Relaxed structures: Fm-3m Ca(100) on I4/mmm HfH2(101)

3 cells of Ca(100) on 5 of HfH2(101), with [001] along [10-1]; the film is strained by +3.5% and −0.6% in the plane and −2.0% along its normal. The learned potential PET-MAD placed the film on the substrate, for up to three pairs of terminations. DFT then relaxed up to 6 Å on each side of the interface, with the rest of the substrate held and the rest of the film rigid, and the same atoms of each slab alone.

The interface (Ca15H40Hf20), relaxed in r2SCAN+rVV10:
75
Lattice="-4.6813 2.9256 0 -6.9117 -5.8513 0 0 0 35.84" pbc="T T F"
H -5.922 -4.435 6.505
H -7.349 -1.51 6.505
H -4.094 -1.51 6.505
H -5.52 1.416 6.505
H -2.265 1.416 6.505
Hf -7.522 -3.441 7.316
Hf -4.267 -3.441 7.316
Hf -5.694 -0.515 7.316
Hf -2.439 -0.515 7.316
Hf -3.865 2.41 7.316
H -9.168 -2.415 8.002
H -5.913 -2.415 8.002
H -7.34 0.511 8.002
H -4.085 0.511 8.002
H -0.83 0.511 8.002
H -7.753 -3.295 9.333
H -4.498 -3.295 9.333
H -5.925 -0.37 9.333
H -2.67 -0.369 9.333
H -4.096 2.556 9.333
Hf -9.382 -2.277 10.069
Hf -6.128 -2.277 10.069
Hf -2.873 -2.277 10.069
Hf -4.299 0.648 10.069
Hf -1.044 0.648 10.069
H -6.324 -4.187 10.738
H -7.75 -1.261 10.738
H -4.495 -1.261 10.738
H -5.922 1.664 10.738
H -2.667 1.664 10.738
H -8.181 -5.046 12.103
H -9.604 -2.126 12.099
H -6.341 -2.131 12.09
H -3.082 -2.125 12.091
H -4.517 0.805 12.1
Hf -9.82 -4.02 12.774
Hf -6.563 -4.032 12.773
Hf -7.984 -1.105 12.764
Hf -4.724 -1.098 12.764
Hf -1.47 -1.091 12.774
H -11.424 -3.015 13.52
H -8.177 -3.021 13.49
H -4.922 -3.016 13.46
H -6.345 -0.083 13.46
H -3.084 -0.081 13.492
H -9.9 -3.96 14.828
H -6.692 -3.97 14.818
H -8.161 -1.002 14.784
H -4.881 -0.964 14.784
H -1.57 -0.987 14.819
Hf -8.282 -2.898 15.511
Hf -5.113 -2.854 15.459
Hf -6.56 0.035 15.462
Hf -3.226 -0.023 15.517
Hf -11.492 -2.959 15.56
H -8.428 -4.872 16.213
H -6.678 -1.853 16.201
H -3.467 -1.927 16.207
H -9.845 -1.86 16.253
H -4.845 0.929 16.254
Ca -8.276 -4.953 18.515
Ca -9.05 -1.167 18.484
Ca -5.106 -0.06 18.488
Ca -10.55 -3.527 21.288
Ca -6.676 -2.549 21.263
Ca -2.823 -1.591 21.265
Ca -8.206 -4.994 23.995
Ca -9.023 -1.093 23.995
Ca -5.159 -0.118 23.995
Ca -10.548 -3.536 26.696
Ca -6.684 -2.561 26.696
Ca -2.82 -1.586 26.696
Ca -8.206 -5.005 29.323
Ca -9.023 -1.104 29.323
Ca -5.159 -0.129 29.323

The strained slab of Fm-3m Ca(100) alone (Ca15), relaxed in r2SCAN+rVV10:
15
Lattice="-4.6813 2.9256 0 -6.9117 -5.8513 0 0 0 24" pbc="T T F"
Ca -8.169 -5.019 6.674
Ca -8.986 -1.118 6.674
Ca -5.122 -0.143 6.674
Ca -10.511 -3.551 9.301
Ca -6.647 -2.575 9.301
Ca -2.783 -1.6 9.301
Ca -8.169 -5.008 11.999
Ca -8.986 -1.107 11.999
Ca -5.122 -0.132 11.999
Ca -10.512 -3.55 14.699
Ca -6.647 -2.575 14.699
Ca -2.783 -1.6 14.699
Ca -8.169 -5.019 17.326
Ca -8.986 -1.118 17.326
Ca -5.122 -0.143 17.326
